Relaxed point defects in Ga2SnO4 (Ama2)

Each is one defect in a periodic cell, named by the atoms that it adds and removes. Nearby atoms may have rearranged, and its site needn't be the most stable one. Unless it was free, the lattice is the bulk crystal's, which may come from another functional.

Ge in place of one Ga atom (Ga15GeO32Sn8, charge +1), loosely relaxed in r2SCAN:
56
Lattice="8.456 0 -5.1607 -8.456 0 -5.1607 0 9.5667 -5.1607" pbc="T T T"
Sn -2.132 9.124 -12.958
Ga 0.441 6.439 -12.887
O -0.032 4.813 -12.218
O 2.126 6.556 -12.075
O -3.661 7.784 -12.12
O -0.594 7.785 -12.138
Sn -2.245 4.44 -10.559
Sn 2.109 5.219 -10.443
Ge 0.46 1.653 -10.327
Ga -0.432 7.94 -10.304
Ga -3.837 7.955 -10.285
Ga 4.623 7.954 -10.302
O 0.005 0.051 -9.76
O -0.536 2.918 -9.57
O -3.636 2.995 -9.603
O -4.816 6.567 -9.55
O 0.586 6.575 -9.571
O 0.049 9.55 -9.592
O 4.043 9.563 -9.623
O 2.078 1.795 -9.547
O 3.65 6.57 -9.542
O -2.135 7.837 -9.515
O 6.321 7.874 -9.501
Sn 2.202 0.389 -7.871
Sn -2.078 9.128 -7.852
Ga 4.702 3.13 -7.779
Ga -3.772 3.153 -7.769
Ga -0.407 3.122 -7.723
Ga -4.639 6.405 -7.72
Ga 0.447 6.384 -7.748
Ga 3.827 6.385 -7.716
O -4.783 1.772 -7.039
O 0.615 1.77 -6.981
O 3.628 1.818 -7.016
O -4.18 4.776 -7.035
O 0.002 4.763 -7.034
O 4.416 4.79 -7.023
O -0.599 7.728 -7.001
O -3.647 7.786 -6.968
O -2.099 2.998 -6.943
O 6.354 2.966 -6.92
O 2.135 6.496 -6.928
Sn -2.115 4.373 -5.331
Ga -4.664 1.637 -5.215
Ga 3.756 1.676 -5.18
Sn 2.056 5.231 -5.245
Ga -0.472 7.932 -5.183
Ga 0.429 1.625 -5.149
O -4.363 0.007 -4.441
O -3.661 2.982 -4.444
O -0.613 2.963 -4.399
O 0.593 6.643 -4.396
O 2.1 1.829 -4.321
Sn 2.247 0.326 -2.834
Ga -0.436 3.176 -2.582
O 0.612 1.855 -1.757

Ge in place of one Ga atom (Ga15GeO32Sn8, charge -1), loosely relaxed in r2SCAN:
56
Lattice="8.456 0 -5.1607 -8.456 0 -5.1607 0 9.5667 -5.1607" pbc="T T T"
O 0.461 8.563 -13.847
Ga 0.502 6.679 -13.011
Sn -1.947 9.045 -12.887
O 0.374 4.884 -12.306
O -3.718 7.889 -12.1
O 2.117 6.776 -12.023
O -0.911 7.398 -11.972
Sn 1.967 5.178 -10.612
Ge 0.177 1.344 -10.482
Sn -2.194 4.402 -10.504
Ga -3.859 7.986 -10.264
Ga 4.632 8.019 -10.257
Ga -0.554 7.823 -10.233
O -0.518 2.933 -9.682
O -0.14 9.526 -9.711
O 1.911 1.502 -9.634
O -3.656 3.006 -9.62
O 0.548 6.543 -9.512
O 3.664 6.64 -9.528
O -4.947 6.684 -9.516
O 6.363 7.96 -9.525
O -2.214 7.731 -9.368
Sn 2.07 0.299 -7.841
Ga -0.411 3.112 -7.849
Ga -3.816 3.186 -7.783
Ga 4.774 3.242 -7.816
Sn -2.113 9.155 -7.801
Ga 0.466 6.385 -7.686
Ga -4.683 6.505 -7.697
Ga 3.832 6.459 -7.721
O 3.657 2.009 -7.059
O 0.065 4.706 -7.069
O -4.351 4.801 -7.132
O 4.528 4.902 -7.051
O 0.525 1.739 -7.027
O -4.793 1.807 -7.007
O -2.111 3.068 -7.029
O 6.476 3.127 -7.011
O 2.152 6.489 -6.897
O -3.596 7.789 -6.918
O -0.522 7.772 -6.929
Sn -2.064 4.372 -5.357
Ga 3.717 1.714 -5.267
Sn 2.065 5.133 -5.276
Ga 0.36 1.592 -5.192
Ga -4.783 1.654 -5.151
Ga -0.346 7.913 -5.088
O 4.068 0.086 -4.485
O -3.718 3.03 -4.482
O 0.392 6.22 -4.54
O -4.188 0.081 -4.426
O 2.047 1.812 -4.394
O -0.6 2.997 -4.427
Sn 2.244 0.437 -2.791
Ga -0.263 3.296 -2.612
O 0.732 1.951 -1.84

Ge in place of one Ga atom (Ga15GeO32Sn8, charge -3), loosely relaxed in r2SCAN:
56
Lattice="8.456 0 -5.1607 -8.456 0 -5.1607 0 9.5667 -5.1607" pbc="T T T"
O 0.396 8.635 -13.534
Ga 0.482 6.678 -13.047
Sn -1.689 9.06 -13.007
O 0.532 4.807 -12.434
O -3.829 7.932 -12.167
O 2.094 6.784 -12.035
O -1.002 7.193 -11.993
Sn 1.958 5.117 -10.682
Ge 0.102 1.152 -10.421
Sn -2.202 4.507 -10.379
Ga -3.883 8.047 -10.355
Ga -0.564 7.77 -10.31
Ga 4.78 8.045 -10.247
O 0.015 9.441 -9.836
O 6.548 8.054 -9.654
O 1.845 1.51 -9.571
O -0.517 3.502 -9.631
O 0.513 6.458 -9.574
O 3.757 6.662 -9.602
O -3.613 2.988 -9.531
O -4.952 6.743 -9.541
O -2.236 7.811 -9.478
Ga -0.46 3.105 -7.87
Sn 2.075 0.314 -7.779
Ga 4.757 3.313 -7.793
Ga 3.763 6.507 -7.793
Sn -2.061 9.051 -7.787
Ga -3.83 3.182 -7.704
Ga 0.359 6.263 -7.744
Ga -4.706 6.549 -7.714
O -4.373 4.837 -7.18
O 4.317 4.929 -7.071
O -0.754 7.534 -7.082
O 0.544 1.795 -7.013
O 3.72 2.034 -6.998
O -2.131 3.021 -6.952
O 6.464 3.304 -6.98
O 2.058 6.456 -7.005
O -4.881 1.853 -6.944
O -0.059 4.664 -6.911
O -3.622 7.827 -6.945
Sn -1.87 4.409 -5.355
Sn 2.143 5.199 -5.296
Ga 0.021 8.169 -5.307
Ga 0.414 1.579 -5.183
Ga 3.765 1.723 -5.215
Ga -4.846 1.692 -5.082
O 0.523 6.391 -4.585
O 4.114 0.081 -4.497
O -4.259 0.09 -4.438
O 2.078 1.839 -4.364
O -0.589 2.924 -4.367
O -3.758 3.046 -4.443
Sn 2.226 0.406 -2.756
Ga -0.271 3.221 -2.527
O 0.626 1.765 -1.827

Ge in place of one Ga atom (Ga15GeO32Sn8, charge -2, atomic moments summing to 0.6 μB), loosely relaxed in r2SCAN:
56
Lattice="8.456 0 -5.1607 -8.456 0 -5.1607 0 9.5667 -5.1607" pbc="T T T"
O 0.368 8.613 -13.608
Ga 0.473 6.667 -13.023
Sn -1.784 9.019 -12.936
O 0.469 4.827 -12.394
O -3.779 7.909 -12.149
O 2.098 6.784 -12.031
O -0.997 7.227 -11.967
Sn 2.004 5.155 -10.653
Sn -2.193 4.417 -10.457
Ge 0.125 1.317 -10.434
Ga -0.581 7.746 -10.263
Ga -3.882 8.022 -10.326
Ga 4.725 8.031 -10.248
O -0.081 9.44 -9.779
O -0.517 3.066 -9.671
O 1.862 1.515 -9.595
O -3.655 3.002 -9.582
O 3.732 6.634 -9.571
O 6.482 8.031 -9.608
O 0.523 6.458 -9.543
O -4.959 6.718 -9.538
O -2.252 7.743 -9.425
Sn 2.063 0.296 -7.805
Ga -0.442 3.091 -7.837
Ga 4.766 3.264 -7.8
Ga 3.819 6.461 -7.756
Sn -2.073 9.083 -7.799
Ga -3.838 3.189 -7.748
Ga 0.406 6.319 -7.707
Ga -4.7 6.542 -7.716
O -4.376 4.829 -7.16
O 0.523 1.742 -7.007
O -4.852 1.838 -6.977
O 3.659 2.041 -7.021
O -2.139 3.038 -6.991
O 6.475 3.177 -6.997
O -0.014 4.672 -6.995
O 4.5 4.919 -7.048
O 2.118 6.424 -6.975
O -0.672 7.632 -7.027
O -3.619 7.813 -6.932
Sn -1.986 4.375 -5.347
Sn 2.081 5.175 -5.266
Ga 0.368 1.546 -5.177
Ga 3.716 1.714 -5.237
Ga -0.12 8.136 -5.188
Ga -4.826 1.677 -5.118
O 0.472 6.352 -4.566
O 4.071 0.076 -4.492
O -3.746 3.043 -4.462
O -4.235 0.089 -4.448
O 2.04 1.806 -4.369
O -0.614 2.932 -4.404
Sn 2.253 0.398 -2.769
Ga -0.262 3.244 -2.589
O 0.671 1.852 -1.821

Ge in place of one Ga atom (Ga15GeO32Sn8, atomic moments summing to 0.7 μB), loosely relaxed in r2SCAN:
56
Lattice="8.456 0 -5.1607 -8.456 0 -5.1607 0 9.5667 -5.1607" pbc="T T T"
O 0.244 9.402 -14.622
Sn -2.116 9.135 -12.97
Ga 0.447 6.425 -12.862
O -0.009 4.806 -12.161
O 2.131 6.566 -12.057
O -3.64 7.798 -12.109
O -0.604 7.761 -12.115
Sn -2.128 4.384 -10.516
Ge 0.243 1.483 -10.415
Sn 2.101 5.219 -10.424
Ga -3.853 7.978 -10.278
Ga -0.462 7.952 -10.285
Ga 4.642 7.959 -10.303
O 1.938 1.758 -9.618
O -3.62 2.975 -9.619
O -0.529 2.99 -9.585
O -4.84 6.592 -9.542
O 0.578 6.606 -9.546
O 3.637 6.604 -9.538
O -2.155 7.849 -9.485
O 6.334 7.845 -9.485
Sn 2.093 0.375 -7.947
Ga -3.766 3.14 -7.79
Ga -0.388 3.163 -7.752
Ga 4.694 3.154 -7.784
Sn -2.083 9.143 -7.81
Ga -4.643 6.404 -7.72
Ga 0.463 6.426 -7.719
Ga 3.826 6.423 -7.713
O 3.621 1.844 -7.052
O -4.218 4.757 -7.058
O 4.363 4.807 -7.058
O -4.765 1.769 -7.043
O 0.58 1.777 -7.004
O -2.087 3.028 -6.968
O 6.377 3.007 -6.971
O 0.064 4.782 -7.023
O -3.611 7.75 -6.962
O 2.143 6.548 -6.896
O -0.579 7.759 -6.947
Sn -2.148 4.344 -5.327
Sn 2.097 5.188 -5.274
Ga 0.419 1.638 -5.177
Ga -4.786 1.663 -5.206
Ga 3.774 1.659 -5.231
Ga -0.427 7.887 -5.112
O -4.408 0.024 -4.471
O 4.154 0.023 -4.487
O -3.704 2.979 -4.459
O -0.018 0.019 -4.441
O 2.109 1.804 -4.387
O -0.6 2.996 -4.421
O 0.557 6.497 -4.38
Sn 2.193 0.416 -2.793
Ga -0.384 3.182 -2.598
O 0.782 1.94 -1.858

F in place of one O atom (FGa16O31Sn8, charge +1), loosely relaxed in r2SCAN:
56
Lattice="8.456 0 -5.1607 -8.456 0 -5.1607 0 9.5667 -5.1607" pbc="T T T"
Sn -2.215 9.133 -12.972
Ga 0.461 6.447 -12.87
O 0.041 4.799 -12.211
O 2.14 6.583 -12.051
O -3.654 7.769 -12.124
O -0.59 7.79 -12.146
Sn 2.14 5.195 -10.461
Ga 0.54 1.823 -10.375
Sn -2.124 4.376 -10.446
Ga -3.798 7.922 -10.282
Ga -0.408 7.945 -10.316
Ga 4.642 7.941 -10.323
F 0.002 0.003 -9.97
O -3.626 3.004 -9.556
O -4.795 6.552 -9.556
O 0.606 6.57 -9.588
O 3.657 6.573 -9.558
O -4.251 9.553 -9.567
O 0.062 9.557 -9.584
O 4.248 9.566 -9.579
O 2.136 1.723 -9.497
O -0.617 2.94 -9.542
O -2.099 7.817 -9.511
O 6.342 7.837 -9.493
Sn -2.091 9.149 -7.876
Sn 2.251 0.416 -7.824
Ga 0.458 6.372 -7.77
Ga -0.422 3.124 -7.712
Ga -3.798 3.156 -7.726
Ga 4.685 3.159 -7.734
Ga -4.646 6.405 -7.726
Ga 3.792 6.402 -7.731
O -4.795 1.774 -6.987
O 0.618 1.772 -6.993
O 3.685 1.784 -6.966
O -4.245 4.775 -7.003
O 0.019 4.762 -7.032
O 4.23 4.777 -7.009
O -0.604 7.71 -7.019
O -3.628 7.774 -6.984
O -2.113 3.015 -6.912
O 6.366 3.038 -6.926
O 2.117 6.546 -6.915
Sn -2.106 4.349 -5.288
Sn 2.136 5.182 -5.29
Ga -4.622 1.613 -5.169
Ga 0.455 1.62 -5.165
Ga -0.518 7.744 -5.213
Ga 3.821 1.639 -5.122
O -3.632 2.978 -4.4
O -0.592 2.971 -4.432
O 0.651 6.643 -4.377
O 2.132 1.776 -4.338
Sn 2.099 0.396 -2.734
Ga -0.425 3.194 -2.615
O 0.621 1.848 -1.86

F in place of one O atom (FGa16O31Sn8, charge -1), loosely relaxed in r2SCAN:
56
Lattice="8.456 0 -5.1607 -8.456 0 -5.1607 0 9.5667 -5.1607" pbc="T T T"
F 0.403 8.753 -13.493
Ga 0.428 6.608 -13.01
Sn -2.062 9.041 -12.863
O 0.411 4.806 -12.421
O 2.056 6.802 -12.053
O -3.778 7.896 -12.133
O -0.971 7.331 -12.01
Sn 2.051 5.195 -10.648
Ga 0.306 1.202 -10.453
Sn -2.076 4.284 -10.438
Ga -0.535 7.766 -10.284
Ga -3.832 8.011 -10.292
Ga 4.734 8.024 -10.277
O -0.122 9.471 -9.749
O 2.009 1.528 -9.558
O -0.623 2.689 -9.644
O -3.672 3.065 -9.574
O 3.715 6.649 -9.581
O 0.554 6.488 -9.545
O -4.941 6.743 -9.529
O 6.458 7.997 -9.519
O -2.201 7.696 -9.426
Sn -2.042 9.129 -7.871
Ga -0.447 3.019 -7.847
Ga 4.797 3.294 -7.813
Ga 3.809 6.441 -7.768
Sn 2.297 0.468 -7.746
Ga -3.845 3.233 -7.734
Ga 0.399 6.335 -7.713
Ga -4.719 6.569 -7.7
O -0.075 4.67 -7.087
O -4.435 4.85 -7.135
O -4.827 1.844 -6.992
O 0.608 1.754 -7.007
O 3.693 2.055 -6.998
O -2.145 3.028 -6.995
O 6.486 3.1 -7.008
O 4.53 4.931 -7.041
O 2.116 6.439 -6.975
O -0.609 7.702 -7.011
O -3.598 7.819 -6.947
Sn -1.924 4.383 -5.386
Ga 0.399 1.541 -5.192
Ga 3.781 1.715 -5.194
Sn 2.071 5.293 -5.215
Ga -0.283 8.308 -5.207
Ga -4.726 1.688 -5.145
O 0.521 6.638 -4.557
O -4.088 0.115 -4.454
O 4.223 0.098 -4.469
O -3.702 3.079 -4.468
O 2.081 1.758 -4.392
O -0.575 2.942 -4.444
Sn 2.217 0.436 -2.743
Ga -0.255 3.191 -2.618
O 0.693 1.801 -1.89

F in place of one O atom (FGa16O31Sn8, charge -3), loosely relaxed in r2SCAN:
56
Lattice="8.456 0 -5.1607 -8.456 0 -5.1607 0 9.5667 -5.1607" pbc="T T T"
Ga 0.476 6.603 -13.046
Sn -2.275 9.091 -12.861
O 0.075 4.976 -12.149
O 2.147 6.583 -12.104
O -3.729 7.517 -12.076
O -0.611 7.789 -12.096
Ga 0.054 1.396 -10.585
Sn -2.139 4.356 -10.494
Sn 1.784 5.174 -10.541
Ga -3.836 7.895 -10.276
Ga -0.452 8.037 -10.287
Ga 4.819 7.835 -10.21
O -0.52 3.162 -9.754
O -4.533 9.457 -9.665
O 1.877 1.659 -9.642
O -3.502 2.819 -9.602
O 3.72 6.5 -9.566
O 4.23 9.464 -9.608
O -4.814 6.525 -9.493
O 0.547 6.664 -9.513
O -2.132 7.876 -9.476
O 6.527 7.975 -9.446
F -0.549 0.944 -8.328
Sn 1.951 0.362 -8.021
Ga -0.43 2.993 -7.906
Ga -3.709 3 -7.771
Ga 4.744 3.028 -7.84
Ga 3.718 6.217 -7.765
Ga -4.603 6.352 -7.664
Ga 0.302 6.387 -7.663
Sn -2.045 9.111 -7.683
O -0.504 4.807 -7.256
O -4.063 4.691 -7.171
O 3.868 1.6 -7.062
O 6.45 3.118 -7.059
O 4.18 4.595 -7.087
O -4.809 1.729 -7.017
O 2.024 6.266 -6.955
O 0.98 2.297 -6.932
O -2.055 2.793 -6.931
O -3.535 7.666 -6.9
O -0.548 7.817 -6.906
Sn -1.993 4.426 -5.541
Ga 3.887 1.503 -5.243
Ga -4.841 1.585 -5.169
Ga 0.569 1.794 -5.236
Sn 2.17 5.071 -5.193
Ga -0.002 8.309 -5.01
O 0.037 0.149 -4.602
O -3.701 2.855 -4.49
O -0.475 3.138 -4.478
O 0.516 6.193 -4.517
O 2.244 1.779 -4.398
Sn 2.038 0.516 -2.726
Ga -0.314 3.363 -2.653
O 0.829 2.118 -1.988

F in place of one O atom (FGa16O31Sn8, charge -2, atomic moments summing to 0.6 μB), loosely relaxed in r2SCAN:
56
Lattice="8.456 0 -5.1607 -8.456 0 -5.1607 0 9.5667 -5.1607" pbc="T T T"
F 0.462 8.663 -13.448
Ga 0.435 6.556 -13.008
Sn -1.982 9.041 -12.97
O 0.455 4.764 -12.367
O -3.784 7.915 -12.179
O 2.065 6.779 -12.055
O -0.976 7.28 -12.033
Sn 2.062 5.172 -10.647
Ga 0.155 1.241 -10.361
Sn -2.098 4.379 -10.407
Ga -0.556 7.757 -10.318
Ga -3.863 8.033 -10.343
Ga 4.806 8.017 -10.3
O -0.09 9.449 -9.781
O -0.561 2.998 -9.651
O 0.527 6.462 -9.572
O -4.945 6.742 -9.558
O 3.736 6.672 -9.616
O 6.539 7.951 -9.582
O 1.963 1.571 -9.523
O -3.648 3.06 -9.543
O -2.228 7.737 -9.481
Sn -2.051 9.116 -7.881
Ga -0.454 3.054 -7.829
Ga 4.778 3.309 -7.793
Ga 3.783 6.475 -7.804
Sn 2.274 0.482 -7.746
Ga -3.835 3.228 -7.708
Ga 0.371 6.316 -7.739
Ga -4.725 6.571 -7.728
O -4.416 4.859 -7.148
O 4.437 4.944 -7.062
O -0.693 7.643 -7.074
O 0.598 1.778 -6.99
O -4.859 1.869 -6.963
O 3.712 2.046 -6.967
O 6.47 3.176 -6.986
O -0.086 4.682 -7.007
O 2.088 6.434 -7.01
O -3.609 7.826 -6.979
O -2.143 3.02 -6.948
Sn -1.886 4.398 -5.347
Sn 2.107 5.239 -5.261
Ga -0.115 8.244 -5.282
Ga 0.421 1.538 -5.174
Ga 3.812 1.7 -5.164
Ga -4.776 1.71 -5.113
O -4.137 0.119 -4.465
O 4.321 0.093 -4.484
O 0.518 6.482 -4.544
O 2.102 1.745 -4.377
O -0.56 2.931 -4.408
O -3.714 3.073 -4.443
Sn 2.161 0.44 -2.673
Ga -0.266 3.175 -2.569
O 0.642 1.757 -1.853

F in place of one O atom (FGa16O31Sn8, atomic moments summing to 0.6 μB), loosely relaxed in r2SCAN:
56
Lattice="8.456 0 -5.1607 -8.456 0 -5.1607 0 9.5667 -5.1607" pbc="T T T"
Sn -2.2 9.12 -12.978
Ga 0.417 6.418 -12.859
O -0.135 4.817 -12.172
O -3.632 7.724 -12.093
O -0.553 7.794 -12.094
O 2.114 6.518 -12.038
Sn -2.146 4.437 -10.538
Ga 0.452 1.926 -10.414
Sn 2.132 5.241 -10.368
Ga -3.8 7.9 -10.254
Ga 4.803 7.863 -10.285
Ga -0.408 7.953 -10.274
O 2.06 1.679 -9.564
O -3.582 2.933 -9.596
O -0.483 3.237 -9.56
O -4.364 9.512 -9.585
O 4.358 9.505 -9.587
O -4.812 6.537 -9.523
O 0.623 6.613 -9.496
O 3.702 6.561 -9.53
O -2.101 7.817 -9.473
O 6.478 7.785 -9.442
Sn 2.203 0.347 -7.914
Ga -3.77 3.115 -7.774
Ga 4.715 3.066 -7.765
Sn -2.062 9.113 -7.791
Ga -0.401 3.185 -7.722
Ga -4.657 6.366 -7.697
Ga 0.438 6.426 -7.665
Ga 3.826 6.353 -7.699
O 4.345 4.72 -7.077
O -4.775 1.74 -7.022
O 3.685 1.712 -7.006
O 0.62 1.796 -7.036
O -4.223 4.724 -7.03
O -3.601 7.705 -6.957
O 6.386 2.947 -6.924
O -2.092 2.998 -6.949
O -0.023 4.803 -6.948
O 2.148 6.476 -6.891
O -0.571 7.777 -6.907
Sn -2.112 4.358 -5.331
Ga 3.88 1.55 -5.162
Ga -4.672 1.581 -5.198
Ga 0.482 1.621 -5.207
Sn 2.093 5.135 -5.24
Ga -0.225 8.026 -5.056
F 7.666 0.554 -5.027
O -0.553 2.988 -4.472
O 0.046 0.021 -4.42
O 2.176 1.707 -4.398
O -3.63 2.899 -4.432
O 0.588 6.418 -4.37
Sn 2.074 0.42 -2.731
Ga -0.443 3.206 -2.656
O 0.714 1.962 -1.9
